Relaxed structures: P4/nmm PbBrF(001) on Fm-3m SnF3(100)

2 cells of PbBrF(001) on 1 of SnF3(100), with [1-10] along [011]; the film is strained by +4.0% and +4.0% in the plane and −6.2% along its normal. The learned potential PET-MAD placed the film on the substrate, for up to three pairs of terminations. DFT then relaxed up to 6 Å on each side of the interface, with the rest of the substrate held and the rest of the film rigid, and the same atoms of each slab alone.

The interface (12 Br, 42 F, 12 Pb and 10 Sn atoms), relaxed in r2SCAN+rVV10:
76
Lattice="6.1395 0 0 0 6.1395 0 0 0 56" pbc="T T F"
F 6.086 0.199 7.414
F 1.417 4.397 9.035
Sn 3.081 2.627 9.097
F 4.707 4.386 9.071
Sn 6.131 5.793 9.243
F 1.4 1.028 9.706
F 4.718 1.019 9.743
F 3.069 3.047 11.24
F 0.011 5.295 11.165
Sn 0 0 13.269
F 1.667 1.667 13.269
F 4.472 1.667 13.269
Sn 3.07 3.07 13.269
F 1.667 4.472 13.269
F 4.472 4.472 13.269
F 3.07 3.07 15.252
F 0 0 15.627
Sn 0 0 17.611
F 1.402 1.402 17.611
F 4.737 1.402 17.611
Sn 3.07 3.07 17.611
F 1.402 4.737 17.611
F 4.737 4.737 17.611
F 0 0 19.594
F 3.07 3.07 19.969
Sn 0 0 21.952
F 1.667 1.667 21.952
F 4.472 1.667 21.952
Sn 3.07 3.07 21.952
F 1.667 4.472 21.952
F 4.472 4.472 21.952
F 3.049 3.04 23.982
F 0.255 5.483 24.093
F 4.745 1.171 25.425
F 1.373 1.189 25.777
F 4.662 4.55 25.928
Sn 6.122 5.916 25.995
Sn 3.214 2.715 26.155
F 1.334 4.559 26.433
F 5.675 0.303 27.807
Br 2.499 0.566 29.094
Br 5.344 3.436 29.113
Pb 5.296 0.607 30.258
Pb 2.304 3.606 30.392
F 0.831 2.097 31.686
F 3.818 2.09 31.7
F 0.831 5.083 31.679
F 3.812 5.086 31.686
Pb 2.275 0.526 33.048
Pb 5.385 3.633 33.044
Br 5.395 0.518 34.163
Br 2.325 3.587 34.163
Br 2.326 0.519 36.319
Br 5.396 3.588 36.319
Pb 5.396 0.52 37.423
Pb 2.326 3.589 37.423
F 0.792 2.052 38.78
F 3.858 2.053 38.781
F 0.788 5.123 38.781
F 3.861 5.122 38.78
Pb 2.327 0.525 40.138
Pb 5.397 3.595 40.138
Br 5.395 0.518 41.244
Br 2.325 3.587 41.244
Br 2.326 0.519 43.4
Br 5.396 3.588 43.4
Pb 5.375 0.588 44.531
Pb 2.305 3.658 44.531
F 0.814 2.055 45.896
F 3.842 2.066 45.898
F 0.773 5.136 45.898
F 3.884 5.125 45.896
Pb 2.269 0.711 47.287
Pb 5.339 3.78 47.287
Br 5.441 0.432 48.498
Br 2.371 3.502 48.498

The strained slab of P4/nmm PbBrF(001) alone (12 Br, 12 F and 12 Pb atoms), relaxed in r2SCAN+rVV10:
36
Lattice="6.1395 0 0 0 6.1395 0 0 0 33.6" pbc="T T F"
Br 2.387 0.495 7.14
Br 5.455 3.557 7.138
Pb 5.178 0.585 8.328
Pb 2.108 3.648 8.327
F 3.84 2.039 9.7
F 0.761 2.089 9.7
F 0.771 5.106 9.7
F 3.831 5.158 9.701
Pb 2.228 0.553 11.06
Pb 5.298 3.628 11.061
Br 5.371 0.524 12.185
Br 2.301 3.594 12.185
Br 2.302 0.525 14.34
Br 5.372 3.595 14.34
Pb 5.372 0.526 15.444
Pb 2.302 3.596 15.444
F 0.767 2.058 16.802
F 3.834 2.059 16.803
F 0.764 5.129 16.803
F 3.837 5.128 16.802
Pb 2.303 0.531 18.159
Pb 5.373 3.601 18.159
Br 5.371 0.524 19.266
Br 2.301 3.594 19.266
Br 2.302 0.525 21.421
Br 5.372 3.595 21.421
Pb 5.351 0.594 22.553
Pb 2.281 3.664 22.553
F 0.79 2.062 23.917
F 3.818 2.072 23.919
F 0.749 5.142 23.919
F 3.86 5.132 23.917
Pb 2.245 0.717 25.309
Pb 5.315 3.787 25.309
Br 5.417 0.438 26.519
Br 2.347 3.508 26.519
